Relaxed surfaces of InGaO3 (Pna21)

Miller indices refer to the conventional cell with roughly a = 5.3 Å, b = 9.2 Å, c = 9.7 Å. A slab's termination, or an adsorbate's site, needn't be the most stable one. Unless it was free, the lattice is the bulk crystal's, which may come from another functional.

A (011) slab (16 Ga, 16 In and 48 O atoms), relaxed in r2SCAN with the first 28 atoms held:
80
Lattice="5.2945 0 0 0 13.4197 0 0 0 27.4184" pbc="T T F"
In 4.266 2.405 11.596
In 3.676 9.114 11.596
O 0.058 0.527 11.671
O 2.589 7.237 11.671
Ga 1.766 0.241 12.297
O 3.415 4.422 12.28
Ga 0.882 6.951 12.297
O 4.526 11.132 12.28
O 2.697 1.714 12.928
O 5.245 8.424 12.928
In 1.573 3.593 13.08
In 1.074 10.303 13.08
O 0.768 5.613 13.554
O 1.879 12.322 13.554
O 4.978 2.797 13.865
O 2.963 9.507 13.865
In 4.22 4.758 14.327
In 3.721 11.468 14.327
O 3.383 6.627 14.602
O 4.559 13.337 14.602
Ga 3.788 1.576 14.845
Ga 4.154 8.286 14.845
O 2.331 3.922 15.068
O 0.316 10.632 15.068
O 2.069 1.285 15.601
In 1.619 6.159 15.612
O 0.578 7.995 15.601
In 1.029 12.869 15.612
O 3.573 3.083 6.975
O 4.368 9.793 6.975
O 3.282 0.126 7.735
O 4.66 6.835 7.735
In 4.042 4.834 7.78
In 3.9 11.544 7.78
Ga 4.052 1.768 8.125
Ga 3.89 8.478 8.125
O 0.699 4.477 8.387
O 1.948 11.187 8.387
O 0.549 1.602 8.697
O 2.099 8.312 8.697
In 1.102 6.487 8.996
In 1.546 13.197 8.996
Ga 1.461 3.152 9.429
Ga 1.186 9.862 9.429
O 2.852 5.33 9.463
O 5.09 12.04 9.463
O 3.178 2.415 9.708
O 4.764 9.125 9.708
O 5.278 6.404 10.789
O 2.664 13.114 10.789
O 0.761 3.355 11.13
Ga 3.571 5.784 11.073
O 1.886 10.065 11.13
Ga 4.371 12.494 11.073
Ga 1.181 2.855 16.249
O 5.288 4.857 16.227
Ga 1.466 9.565 16.249
O 2.654 11.567 16.227
O 4.761 2.1 16.384
O 3.18 8.81 16.384
O 2.593 6.068 17.536
O 0.054 12.778 17.536
Ga 4.272 5.324 17.776
Ga 3.67 12.034 17.776
O 2.017 2.97 17.866
O 0.631 9.68 17.866
In 3.823 1.908 18.234
In 4.119 8.618 18.234
O 2.766 0.091 18.504
O 5.176 6.801 18.504
O 4.396 3.876 18.864
O 3.546 10.586 18.864
Ga 1.643 6.557 19.143
Ga 1.005 13.267 19.143
O 0.207 1.464 19.594
In 0.983 3.443 19.607
O 2.44 8.174 19.594
In 1.665 10.153 19.607
O 1.682 5.172 20.302
O 0.965 11.882 20.302

A (010) slab (16 Ga, 16 In and 48 O atoms), relaxed in r2SCAN with the first 44 atoms held:
80
Lattice="5.2945 0 0 0 9.8031 0 0 0 32.7555" pbc="T T F"
O 4.559 1.086 11.835
O 2.697 3.541 11.839
O 0.735 5.987 11.756
O 2.597 8.443 11.752
In 1.029 0.054 12.253
Ga 3.788 2.132 13.145
In 1.573 4.81 13.234
O 3.415 5.962 13.215
Ga 3.529 7.798 13.219
O 4.978 3.693 13.263
O 2.069 1.403 13.499
O 5.236 8.434 13.481
O 4.716 1.403 14.674
O 2.589 8.434 14.693
O 2.331 3.693 14.91
In 4.22 4.81 14.94
Ga 1.141 2.132 15.029
O 0.768 5.962 14.958
Ga 0.882 7.798 14.955
In 3.676 0.054 15.92
O 1.912 1.086 16.338
O 0.05 3.541 16.334
O 3.383 5.987 16.417
O 5.245 8.443 16.421
In 1.619 4.955 16.836
Ga 4.154 7.033 17.727
O 4.526 1.06 17.797
Ga 4.413 2.896 17.801
O 2.963 8.594 17.845
In 1.074 9.712 17.816
O 2.705 3.532 18.063
O 0.578 6.304 18.081
O 0.058 3.532 19.275
O 3.226 6.304 19.256
O 1.879 1.06 19.541
Ga 1.766 2.896 19.537
O 0.316 8.594 19.493
In 3.721 9.712 19.522
Ga 1.506 7.033 19.611
In 4.266 4.955 20.502
O 0.735 5.987 20.921
O 2.597 8.443 20.917
O 4.559 1.086 20.999
O 2.697 3.541 21.003
O 3.063 6.063 7.118
O 0.174 3.607 7.154
In 1.537 4.936 7.73
Ga 4.555 2.89 8.509
Ga 3.844 6.808 8.536
O 4.737 1.001 8.615
In 1.145 9.703 8.746
O 2.787 3.381 8.804
O 0.393 6.543 8.794
O 2.847 8.534 8.797
O 0.126 3.581 10.073
O 3.045 6.134 10.095
Ga 1.831 2.924 10.322
In 3.76 9.72 10.336
O 1.943 1.078 10.35
Ga 1.416 7.063 10.431
O 0.323 8.648 10.414
In 4.279 4.916 11.355
In 1.015 0.014 21.401
Ga 3.879 2.162 22.325
O 4.972 3.747 22.342
In 1.535 4.818 22.419
O 3.352 5.98 22.405
Ga 3.463 7.826 22.434
O 2.249 1.233 22.66
O 5.169 8.483 22.682
O 4.901 1.641 23.961
O 2.447 3.633 23.958
In 4.149 4.801 24.009
O 2.508 8.283 23.951
O 0.557 5.903 24.14
Ga 1.45 1.906 24.219
Ga 0.74 7.791 24.246
In 3.758 0.034 25.026
O 2.231 1.161 25.638
O 5.12 8.508 25.601

A (120) slab (24 Ga, 24 In and 72 O atoms), relaxed in r2SCAN with the first 56 atoms held:
120
Lattice="9.8031 0 0 0 14.0041 0 0 0 26.3798" pbc="T T F"
O 8.717 7.425 11.006
O 6.271 11.948 11.037
O 1.209 12.286 11.041
Ga 7.672 2.75 11.184
O 3.841 5.657 11.301
Ga 2.005 5.74 11.378
Ga 2.77 10.029 11.423
O 1.36 0.939 11.458
O 6.262 1.071 11.457
Ga 7.672 5.985 11.492
Ga 6.907 10.273 11.537
O 8.743 10.356 11.614
Ga 2.77 13.263 11.731
O 6.11 3.728 11.874
O 1.369 4.065 11.878
O 3.816 8.589 11.909
Ga 6.907 13.411 11.957
O 8.743 13.499 12.028
O 3.499 11.561 12.28
O 6.11 6.808 12.36
In 9.749 8.485 12.477
O 8.717 2.476 12.679
O 1.369 6.86 12.694
In 0.091 11.762 12.805
In 4.848 1.929 12.863
O 3.499 0.327 13.124
In 4.993 5.137 13.132
O 1.36 9.999 13.124
In 0.091 0.876 13.248
O 8.4 5.686 13.256
O 6.262 10.018 13.255
In 9.749 4.084 13.517
In 4.993 8.255 13.574
O 3.816 3.537 13.701
O 6.271 13.157 13.686
In 4.848 11.532 13.903
O 1.209 13.209 14.02
O 8.4 8.456 14.1
O 3.841 6.518 14.352
Ga 2.005 6.606 14.423
O 6.271 1.948 14.502
O 1.209 2.285 14.506
O 8.717 11.428 14.471
Ga 7.672 6.754 14.649
Ga 2.005 9.744 14.843
O 3.841 9.66 14.766
Ga 2.77 0.028 14.888
O 1.36 4.942 14.922
O 6.262 5.074 14.922
Ga 6.907 0.272 15.002
Ga 7.672 9.988 14.957
O 8.743 0.356 15.079
Ga 2.77 3.263 15.196
O 6.11 7.731 15.338
O 1.369 8.069 15.342
O 3.816 12.592 15.374
O 7.841 0.529 7.256
O 8.185 3.75 7.639
O 6.51 8.007 7.573
O 6.662 11.189 8.047
Ga 7.389 12.954 8.044
Ga 7.573 2.126 8.071
O 8.952 6.306 8.168
Ga 7.19 6.473 8.159
Ga 7.179 9.482 8.394
O 9.045 9.416 8.566
O 5.714 13.476 8.611
O 5.821 2.666 8.832
In 9.671 4.392 8.929
O 9.019 12.602 9.008
O 1.176 2.822 9.196
In 0.198 7.692 9.356
In 4.813 11.792 9.425
O 5.969 5.996 9.493
In 4.907 1.016 9.681
O 1.37 6.002 9.679
O 3.528 10.289 9.707
O 8.323 1.689 9.813
In 0.096 10.864 9.795
In 9.726 0.178 10.114
In 5.029 4.163 10.077
O 3.59 13.518 10.133
O 6.382 9.165 10.161
In 4.997 7.602 10.518
O 8.263 4.486 10.594
O 1.194 9.198 10.605
O 3.781 2.546 10.799
Ga 1.916 2.643 10.818
Ga 6.817 3.37 15.561
O 8.682 3.467 15.58
O 3.362 1.527 15.786
O 6.096 10.819 15.775
In 0.095 12.414 15.862
O 8.492 6.499 16.247
O 1.481 10.852 16.219
In 0.127 1.849 16.303
In 4.824 5.834 16.266
O 3.421 4.324 16.566
In 4.997 9.153 16.585
O 6.271 0.011 16.7
In 0.005 4.997 16.699
O 8.429 9.728 16.673
O 1.067 0.017 16.887
In 9.714 8.225 16.955
In 5.1 12.325 17.024
O 6.078 3.191 17.183
O 4.117 7.415 17.372
In 4.769 1.621 17.451
O 0.919 3.347 17.548
O 0.812 6.541 17.768
O 4.144 10.601 17.814
Ga 2.278 10.535 17.986
Ga 2.289 13.544 18.221
O 4.05 13.711 18.212
Ga 2.671 3.887 18.309
Ga 2.488 7.063 18.335
O 1.76 8.828 18.333
O 3.284 2.263 18.741
O 1.609 12.01 18.806
O 2.94 5.484 19.123

A (001) slab (16 Ga, 16 In and 48 O atoms), relaxed in r2SCAN with the first 40 atoms held:
80
Lattice="5.2945 0 0 0 9.1645 0 0 0 33.1814" pbc="T T F"
Ga 3.788 1.349 12.072
Ga 1.141 3.233 12.072
O 2.069 1.704 12.8
O 4.716 2.879 12.8
O 4.559 0.039 13.117
O 1.912 4.543 13.117
O 4.526 6.002 13.143
O 1.879 7.745 13.143
In 1.029 0.458 14.149
In 3.676 4.124 14.149
In 1.074 6.02 14.295
In 3.721 7.726 14.295
O 2.963 6.05 15.412
O 0.316 7.697 15.412
O 5.236 1.685 15.572
O 2.589 2.897 15.572
O 5.245 4.626 15.564
O 2.597 9.121 15.564
Ga 3.529 1.423 16.208
Ga 0.882 3.159 16.208
Ga 4.154 5.931 16.973
Ga 1.506 7.815 16.973
O 0.578 6.286 17.702
O 3.226 7.461 17.702
O 3.415 1.419 18.044
O 0.768 3.163 18.044
O 3.383 4.622 18.019
O 0.735 9.125 18.019
In 1.619 5.04 19.051
In 4.266 8.707 19.051
In 1.573 1.438 19.196
In 4.22 3.144 19.196
O 4.978 1.467 20.313
O 2.331 3.115 20.313
O 2.697 0.043 20.465
O 0.05 4.539 20.465
O 2.705 6.267 20.474
O 0.058 7.479 20.474
Ga 4.413 6.005 21.11
Ga 1.766 7.741 21.11
O 0.952 6.14 7.691
O 3.6 7.607 7.691
Ga 4.462 6.018 7.761
Ga 1.815 7.729 7.761
O 3.48 4.64 8.141
O 0.833 9.107 8.141
O 3.5 1.372 8.295
O 0.852 3.211 8.295
In 1.691 1.545 9.268
In 4.339 3.037 9.268
In 1.737 4.794 9.36
In 4.384 8.952 9.36
O 2.777 6.33 10.521
O 0.13 7.417 10.521
O 5.131 1.442 10.573
O 2.484 3.14 10.573
O 2.697 0.045 10.658
O 0.05 4.537 10.658
Ga 4.44 6.003 11.316
Ga 1.793 7.744 11.316
Ga 3.664 1.414 21.882
Ga 1.017 3.168 21.882
O 1.882 1.597 22.527
O 4.529 2.985 22.527
O 4.539 6.066 22.911
O 1.892 7.68 22.911
O 4.316 0.348 23.247
O 1.668 4.234 23.247
In 1.071 0.223 23.993
In 3.718 4.359 23.993
In 0.986 6.112 24.308
In 3.633 7.634 24.308
Ga 3.814 1.342 25.073
Ga 1.167 3.24 25.073
O 2.844 5.921 25.119
O 0.197 7.826 25.119
O 0.271 1.685 25.326
O 2.919 2.897 25.326
O 2.684 0.005 25.382
O 0.037 4.577 25.382

A (120) slab (24 Ga, 24 In and 72 O atoms), relaxed in r2SCAN with the first 70 atoms held:
120
Lattice="9.8031 0 0 0 14.0041 0 0 0 26.3798" pbc="T T F"
O 6.271 9.154 10.221
O 3.816 13.537 10.236
In 4.848 7.529 10.438
O 8.4 4.453 10.635
O 1.209 9.206 10.555
O 3.841 2.514 10.887
Ga 2.005 2.603 10.958
O 8.717 7.425 11.006
O 6.271 11.948 11.037
O 1.209 12.286 11.041
Ga 7.672 2.75 11.184
O 3.841 5.657 11.301
Ga 2.005 5.74 11.378
Ga 2.77 10.029 11.423
O 1.36 0.939 11.458
O 6.262 1.071 11.457
Ga 7.672 5.985 11.492
Ga 6.907 10.273 11.537
O 8.743 10.356 11.614
Ga 2.77 13.263 11.731
O 6.11 3.728 11.874
O 1.369 4.065 11.878
O 3.816 8.589 11.909
Ga 6.907 13.411 11.957
O 8.743 13.499 12.028
O 3.499 11.561 12.28
O 6.11 6.808 12.36
In 9.749 8.485 12.477
O 8.717 2.476 12.679
O 1.369 6.86 12.694
In 0.091 11.762 12.805
In 4.848 1.929 12.863
O 3.499 0.327 13.124
In 4.993 5.137 13.132
O 1.36 9.999 13.124
In 0.091 0.876 13.248
O 8.4 5.686 13.256
O 6.262 10.018 13.255
In 9.749 4.084 13.517
In 4.993 8.255 13.574
O 3.816 3.537 13.701
O 6.271 13.157 13.686
In 4.848 11.532 13.903
O 1.209 13.209 14.02
O 8.4 8.456 14.1
O 3.841 6.518 14.352
Ga 2.005 6.606 14.423
O 6.271 1.948 14.502
O 1.209 2.285 14.506
O 8.717 11.428 14.471
Ga 7.672 6.754 14.649
Ga 2.005 9.744 14.843
O 3.841 9.66 14.766
Ga 2.77 0.028 14.888
O 1.36 4.942 14.922
O 6.262 5.074 14.922
Ga 6.907 0.272 15.002
Ga 7.672 9.988 14.957
O 8.743 0.356 15.079
Ga 2.77 3.263 15.196
O 6.11 7.731 15.338
O 1.369 8.069 15.342
Ga 6.907 3.41 15.421
O 3.816 12.592 15.374
O 8.743 3.498 15.493
O 3.499 1.56 15.745
O 6.11 10.811 15.825
In 9.749 12.488 15.942
O 8.717 6.48 16.144
O 1.369 10.863 16.158
O 7.902 0.506 7.255
O 8.313 3.703 7.631
O 6.459 7.974 7.647
Ga 7.404 12.936 8.032
Ga 7.651 2.109 8.056
O 6.66 11.165 8.089
O 8.962 6.271 8.192
Ga 7.208 6.46 8.198
Ga 7.127 9.45 8.477
O 5.714 13.473 8.514
O 8.995 9.39 8.595
O 5.875 2.699 8.819
In 9.762 4.348 8.961
O 9.029 12.591 9.004
O 1.298 2.816 9.296
In 0.197 7.682 9.356
In 4.841 11.788 9.415
O 5.979 5.953 9.517
In 5.012 1.029 9.646
O 1.421 6.024 9.667
O 3.5 10.322 9.694
O 8.329 1.672 9.818
In 0.091 10.853 9.784
In 9.731 0.171 10.115
In 5.021 4.138 10.087
In 0.119 1.874 16.293
In 4.83 5.842 16.265
O 3.427 4.341 16.561
In 4.993 9.164 16.596
In 0.111 4.984 16.734
O 8.402 9.695 16.686
O 6.323 13.993 16.713
O 1.077 0.06 16.863
In 9.742 8.229 16.964
In 5.098 12.335 17.024
O 6.199 3.197 17.084
In 4.86 1.665 17.419
O 4.128 7.426 17.376
O 0.973 3.314 17.56
O 4.094 10.627 17.785
O 0.812 6.544 17.866
Ga 2.225 10.567 17.903
Ga 2.307 13.557 18.182
O 4.061 13.746 18.188
Ga 2.749 3.904 18.323
Ga 2.502 7.081 18.348
O 1.759 8.852 18.291
O 3.412 2.309 18.749
O 1.558 12.043 18.733
O 3 5.507 19.125

A (120) slab with H added as an adsorbate (24 Ga, 1 H, 24 In and 72 O atoms), relaxed in r2SCAN with the first 92 atoms held:
121
Lattice="9.8031 0 0 0 14.0041 0 0 0 26.3798" pbc="T T F"
O 7.902 0.506 6.005
O 8.313 3.703 6.381
O 6.459 7.974 6.397
Ga 7.651 2.109 6.806
O 6.66 11.165 6.839
Ga 7.404 12.936 6.782
O 8.962 6.271 6.942
Ga 7.208 6.46 6.948
Ga 7.127 9.45 7.227
O 8.995 9.39 7.345
O 5.714 13.473 7.264
O 5.875 2.699 7.569
In 9.762 4.348 7.711
O 9.029 12.591 7.754
O 1.298 2.816 8.046
In 0.197 7.682 8.106
In 4.841 11.788 8.165
O 5.979 5.953 8.267
In 5.012 1.029 8.396
O 1.421 6.024 8.417
O 3.5 10.322 8.444
In 0.091 10.853 8.534
O 8.329 1.672 8.568
In 5.021 4.138 8.837
In 9.731 0.171 8.865
O 6.271 9.154 8.971
O 3.816 13.537 8.986
In 4.848 7.529 9.188
O 1.209 9.206 9.305
O 8.4 4.453 9.385
O 3.841 2.514 9.637
Ga 2.005 2.603 9.708
O 8.717 7.425 9.756
O 6.271 11.948 9.787
O 1.209 12.286 9.791
Ga 7.672 2.75 9.934
Ga 2.005 5.74 10.128
O 3.841 5.657 10.051
O 1.36 0.939 10.208
O 6.262 1.071 10.207
Ga 7.672 5.985 10.242
Ga 2.77 10.029 10.173
Ga 6.907 10.273 10.287
O 8.743 10.356 10.364
Ga 2.77 13.263 10.481
O 6.11 3.728 10.624
O 1.369 4.065 10.628
O 3.816 8.589 10.659
Ga 6.907 13.411 10.707
O 8.743 13.499 10.778
O 3.499 11.561 11.03
O 6.11 6.808 11.11
In 9.749 8.485 11.227
O 8.717 2.476 11.429
O 1.369 6.86 11.444
In 4.848 1.929 11.613
In 0.091 11.762 11.555
O 3.499 0.327 11.874
In 4.993 5.137 11.882
O 1.36 9.999 11.874
In 0.091 0.876 11.998
O 8.4 5.686 12.006
O 6.262 10.018 12.005
In 9.749 4.084 12.267
In 4.993 8.255 12.324
O 6.271 13.157 12.436
O 3.816 3.537 12.451
In 4.848 11.532 12.653
O 8.4 8.456 12.85
O 1.209 13.209 12.77
O 3.841 6.518 13.102
Ga 2.005 6.606 13.173
O 8.717 11.428 13.221
O 6.271 1.948 13.252
O 1.209 2.285 13.256
Ga 7.672 6.754 13.399
O 3.841 9.66 13.516
Ga 2.77 0.028 13.638
Ga 2.005 9.744 13.593
O 1.36 4.942 13.672
O 6.262 5.074 13.672
Ga 7.672 9.988 13.707
Ga 6.907 0.272 13.752
O 8.743 0.356 13.829
Ga 2.77 3.263 13.946
O 6.11 7.731 14.088
O 1.369 8.069 14.092
O 3.816 12.592 14.124
Ga 6.907 3.41 14.171
O 8.743 3.498 14.243
O 3.499 1.56 14.495
O 6.11 10.811 14.575
In 0.079 12.409 14.614
In 0.109 1.827 15.044
In 4.858 5.909 14.984
O 8.474 6.486 15.015
O 1.485 10.835 14.986
O 3.485 4.345 15.304
In 5.003 9.177 15.341
In 0.012 4.991 15.415
O 8.42 9.702 15.43
O 1.19 0.017 15.547
O 6.308 13.986 15.463
In 9.709 8.204 15.689
In 5.092 12.329 15.784
O 6.248 3.168 15.86
In 4.937 1.621 16.041
O 4.123 7.445 16.142
O 1.025 3.353 16.288
O 0.874 6.513 16.47
O 4.129 10.619 16.589
Ga 2.263 10.508 16.733
Ga 2.313 13.441 16.9
O 4.044 13.842 16.944
Ga 2.656 4.086 16.973
Ga 2.501 7.119 17.104
O 1.723 8.825 17.138
O 3.608 2.592 17.592
O 1.63 11.977 17.601
O 2.964 5.563 17.95
H 4.06 2.788 18.42

A (120) slab with H added as an adsorbate (24 Ga, 1 H, 24 In and 72 O atoms), relaxed in r2SCAN with the first 92 atoms held:
121
Lattice="9.8031 0 0 0 14.0041 0 0 0 26.3798" pbc="T T F"
O 7.902 0.506 6.005
O 8.313 3.703 6.381
O 6.459 7.974 6.397
Ga 7.651 2.109 6.806
O 6.66 11.165 6.839
Ga 7.404 12.936 6.782
O 8.962 6.271 6.942
Ga 7.208 6.46 6.948
Ga 7.127 9.45 7.227
O 8.995 9.39 7.345
O 5.714 13.473 7.264
O 5.875 2.699 7.569
In 9.762 4.348 7.711
O 9.029 12.591 7.754
O 1.298 2.816 8.046
In 0.197 7.682 8.106
In 4.841 11.788 8.165
O 5.979 5.953 8.267
In 5.012 1.029 8.396
O 1.421 6.024 8.417
O 3.5 10.322 8.444
In 0.091 10.853 8.534
O 8.329 1.672 8.568
In 5.021 4.138 8.837
In 9.731 0.171 8.865
O 6.271 9.154 8.971
O 3.816 13.537 8.986
In 4.848 7.529 9.188
O 1.209 9.206 9.305
O 8.4 4.453 9.385
O 3.841 2.514 9.637
Ga 2.005 2.603 9.708
O 8.717 7.425 9.756
O 6.271 11.948 9.787
O 1.209 12.286 9.791
Ga 7.672 2.75 9.934
Ga 2.005 5.74 10.128
O 3.841 5.657 10.051
O 1.36 0.939 10.208
O 6.262 1.071 10.207
Ga 7.672 5.985 10.242
Ga 2.77 10.029 10.173
Ga 6.907 10.273 10.287
O 8.743 10.356 10.364
Ga 2.77 13.263 10.481
O 6.11 3.728 10.624
O 1.369 4.065 10.628
O 3.816 8.589 10.659
Ga 6.907 13.411 10.707
O 8.743 13.499 10.778
O 3.499 11.561 11.03
O 6.11 6.808 11.11
In 9.749 8.485 11.227
O 8.717 2.476 11.429
O 1.369 6.86 11.444
In 4.848 1.929 11.613
In 0.091 11.762 11.555
O 3.499 0.327 11.874
In 4.993 5.137 11.882
O 1.36 9.999 11.874
In 0.091 0.876 11.998
O 8.4 5.686 12.006
O 6.262 10.018 12.005
In 9.749 4.084 12.267
In 4.993 8.255 12.324
O 6.271 13.157 12.436
O 3.816 3.537 12.451
In 4.848 11.532 12.653
O 8.4 8.456 12.85
O 1.209 13.209 12.77
O 3.841 6.518 13.102
Ga 2.005 6.606 13.173
O 8.717 11.428 13.221
O 6.271 1.948 13.252
O 1.209 2.285 13.256
Ga 7.672 6.754 13.399
O 3.841 9.66 13.516
Ga 2.77 0.028 13.638
Ga 2.005 9.744 13.593
O 1.36 4.942 13.672
O 6.262 5.074 13.672
Ga 7.672 9.988 13.707
Ga 6.907 0.272 13.752
O 8.743 0.356 13.829
Ga 2.77 3.263 13.946
O 6.11 7.731 14.088
O 1.369 8.069 14.092
O 3.816 12.592 14.124
Ga 6.907 3.41 14.171
O 8.743 3.498 14.243
O 3.499 1.56 14.495
O 6.11 10.811 14.575
In 0.085 12.426 14.612
In 0.105 1.817 15.041
In 4.865 5.791 15.012
O 8.496 6.488 15.015
O 1.469 10.836 14.975
O 3.331 4.4 15.34
In 5.02 9.151 15.332
In 0.024 4.984 15.409
O 8.391 9.687 15.441
O 6.296 0.034 15.468
O 1.175 0.026 15.576
In 9.698 8.206 15.674
O 6.087 3.32 15.803
In 5.107 12.335 15.775
In 4.877 1.653 16.158
O 4.174 7.361 16.2
O 0.898 3.331 16.351
O 0.893 6.5 16.491
O 4.135 10.582 16.567
Ga 2.271 10.551 16.709
Ga 2.322 13.495 16.942
Ga 2.633 3.775 16.973
Ga 2.497 7.175 16.982
O 4.072 13.751 16.963
O 1.723 8.852 17.1
O 3.545 2.406 17.588
O 1.621 11.999 17.583
O 2.839 5.486 17.951
H 3.611 5.424 18.524

A (120) slab (24 Ga, 24 In and 72 O atoms), relaxed in r2SCAN with the first 92 atoms held:
120
Lattice="9.8031 0 0 0 14.0041 0 0 0 26.3798" pbc="T T F"
O 7.902 0.506 6.005
O 8.313 3.703 6.381
O 6.459 7.974 6.397
Ga 7.651 2.109 6.806
O 6.66 11.165 6.839
Ga 7.404 12.936 6.782
O 8.962 6.271 6.942
Ga 7.208 6.46 6.948
Ga 7.127 9.45 7.227
O 8.995 9.39 7.345
O 5.714 13.473 7.264
O 5.875 2.699 7.569
In 9.762 4.348 7.711
O 9.029 12.591 7.754
O 1.298 2.816 8.046
In 0.197 7.682 8.106
In 4.841 11.788 8.165
O 5.979 5.953 8.267
In 5.012 1.029 8.396
O 1.421 6.024 8.417
O 3.5 10.322 8.444
In 0.091 10.853 8.534
O 8.329 1.672 8.568
In 5.021 4.138 8.837
In 9.731 0.171 8.865
O 6.271 9.154 8.971
O 3.816 13.537 8.986
In 4.848 7.529 9.188
O 1.209 9.206 9.305
O 8.4 4.453 9.385
O 3.841 2.514 9.637
Ga 2.005 2.603 9.708
O 8.717 7.425 9.756
O 6.271 11.948 9.787
O 1.209 12.286 9.791
Ga 7.672 2.75 9.934
Ga 2.005 5.74 10.128
O 3.841 5.657 10.051
O 1.36 0.939 10.208
O 6.262 1.071 10.207
Ga 7.672 5.985 10.242
Ga 2.77 10.029 10.173
Ga 6.907 10.273 10.287
O 8.743 10.356 10.364
Ga 2.77 13.263 10.481
O 6.11 3.728 10.624
O 1.369 4.065 10.628
O 3.816 8.589 10.659
Ga 6.907 13.411 10.707
O 8.743 13.499 10.778
O 3.499 11.561 11.03
O 6.11 6.808 11.11
In 9.749 8.485 11.227
O 8.717 2.476 11.429
O 1.369 6.86 11.444
In 4.848 1.929 11.613
In 0.091 11.762 11.555
O 3.499 0.327 11.874
In 4.993 5.137 11.882
O 1.36 9.999 11.874
In 0.091 0.876 11.998
O 8.4 5.686 12.006
O 6.262 10.018 12.005
In 9.749 4.084 12.267
In 4.993 8.255 12.324
O 6.271 13.157 12.436
O 3.816 3.537 12.451
In 4.848 11.532 12.653
O 8.4 8.456 12.85
O 1.209 13.209 12.77
O 3.841 6.518 13.102
Ga 2.005 6.606 13.173
O 8.717 11.428 13.221
O 6.271 1.948 13.252
O 1.209 2.285 13.256
Ga 7.672 6.754 13.399
O 3.841 9.66 13.516
Ga 2.77 0.028 13.638
Ga 2.005 9.744 13.593
O 1.36 4.942 13.672
O 6.262 5.074 13.672
Ga 7.672 9.988 13.707
Ga 6.907 0.272 13.752
O 8.743 0.356 13.829
Ga 2.77 3.263 13.946
O 6.11 7.731 14.088
O 1.369 8.069 14.092
O 3.816 12.592 14.124
Ga 6.907 3.41 14.171
O 8.743 3.498 14.243
O 3.499 1.56 14.495
O 6.11 10.811 14.575
In 0.109 12.414 14.609
In 0.123 1.851 15.041
In 4.84 5.818 15.027
O 8.496 6.496 14.996
O 1.482 10.851 14.964
O 3.411 4.337 15.316
In 4.992 9.151 15.343
In 0.022 5.006 15.447
O 8.448 9.736 15.419
O 6.308 0.008 15.456
O 1.161 0.04 15.55
In 9.72 8.229 15.708
O 6.17 3.222 15.828
In 5.113 12.333 15.776
O 4.126 7.406 16.128
In 4.851 1.666 16.166
O 0.909 3.338 16.297
O 0.818 6.549 16.524
O 4.14 10.61 16.567
Ga 2.279 10.554 16.732
Ga 2.344 13.582 16.935
O 4.103 13.742 16.959
Ga 2.68 3.887 17.054
Ga 2.495 7.068 17.087
O 1.769 8.841 17.082
O 3.324 2.266 17.448
O 1.614 12.061 17.506
O 2.933 5.482 17.877

A (120) slab (24 Ga, 24 In and 72 O atoms), relaxed in HSE06+D4 with the first 92 atoms held:
120
Lattice="9.8031 0 0 0 14.0041 0 0 0 26.3798" pbc="T T F"
O 7.902 0.506 6.005
O 8.313 3.703 6.381
O 6.459 7.974 6.397
Ga 7.651 2.109 6.806
O 6.66 11.165 6.839
Ga 7.404 12.936 6.782
O 8.962 6.271 6.942
Ga 7.208 6.46 6.948
Ga 7.127 9.45 7.227
O 8.995 9.39 7.345
O 5.714 13.473 7.264
O 5.875 2.699 7.569
In 9.762 4.348 7.711
O 9.029 12.591 7.754
O 1.298 2.816 8.046
In 0.197 7.682 8.106
In 4.841 11.788 8.165
O 5.979 5.953 8.267
In 5.012 1.029 8.396
O 1.421 6.024 8.417
O 3.5 10.322 8.444
In 0.091 10.853 8.534
O 8.329 1.672 8.568
In 5.021 4.138 8.837
In 9.731 0.171 8.865
O 6.271 9.154 8.971
O 3.816 13.537 8.986
In 4.848 7.529 9.188
O 1.209 9.206 9.305
O 8.4 4.453 9.385
O 3.841 2.514 9.637
Ga 2.005 2.603 9.708
O 8.717 7.425 9.756
O 6.271 11.948 9.787
O 1.209 12.286 9.791
Ga 7.672 2.75 9.934
Ga 2.005 5.74 10.128
O 3.841 5.657 10.051
O 1.36 0.939 10.208
O 6.262 1.071 10.207
Ga 7.672 5.985 10.242
Ga 2.77 10.029 10.173
Ga 6.907 10.273 10.287
O 8.743 10.356 10.364
Ga 2.77 13.263 10.481
O 6.11 3.728 10.624
O 1.369 4.065 10.628
O 3.816 8.589 10.659
Ga 6.907 13.411 10.707
O 8.743 13.499 10.778
O 3.499 11.561 11.03
O 6.11 6.808 11.11
In 9.749 8.485 11.227
O 8.717 2.476 11.429
O 1.369 6.86 11.444
In 4.848 1.929 11.613
In 0.091 11.762 11.555
O 3.499 0.327 11.874
In 4.993 5.137 11.882
O 1.36 9.999 11.874
In 0.091 0.876 11.998
O 8.4 5.686 12.006
O 6.262 10.018 12.005
In 9.749 4.084 12.267
In 4.993 8.255 12.324
O 6.271 13.157 12.436
O 3.816 3.537 12.451
In 4.848 11.532 12.653
O 8.4 8.456 12.85
O 1.209 13.209 12.77
O 3.841 6.518 13.102
Ga 2.005 6.606 13.173
O 8.717 11.428 13.221
O 6.271 1.948 13.252
O 1.209 2.285 13.256
Ga 7.672 6.754 13.399
O 3.841 9.66 13.516
Ga 2.77 0.028 13.638
Ga 2.005 9.744 13.593
O 1.36 4.942 13.672
O 6.262 5.074 13.672
Ga 7.672 9.988 13.707
Ga 6.907 0.272 13.752
O 8.743 0.356 13.829
Ga 2.77 3.263 13.946
O 6.11 7.731 14.088
O 1.369 8.069 14.092
O 3.816 12.592 14.124
Ga 6.907 3.41 14.171
O 8.743 3.498 14.243
O 3.499 1.56 14.495
O 6.11 10.811 14.575
In 0.115 12.419 14.583
O 1.481 10.868 14.942
In 0.126 1.854 15.022
In 4.835 5.823 15.004
O 8.502 6.486 14.986
O 3.418 4.347 15.296
In 4.99 9.153 15.324
In 0.026 5.005 15.427
O 8.455 9.719 15.408
O 6.303 14 15.447
O 1.15 0.041 15.53
In 9.716 8.217 15.687
O 6.167 3.204 15.819
In 5.11 12.331 15.759
O 4.127 7.407 16.091
In 4.851 1.66 16.15
O 0.914 3.34 16.261
O 0.823 6.547 16.488
O 4.134 10.61 16.533
Ga 2.275 10.554 16.704
Ga 2.339 13.581 16.907
O 4.094 13.738 16.924
Ga 2.685 3.888 17.027
O 1.768 8.839 17.041
Ga 2.497 7.068 17.051
O 3.324 2.267 17.414
O 1.617 12.062 17.48
O 2.929 5.486 17.844
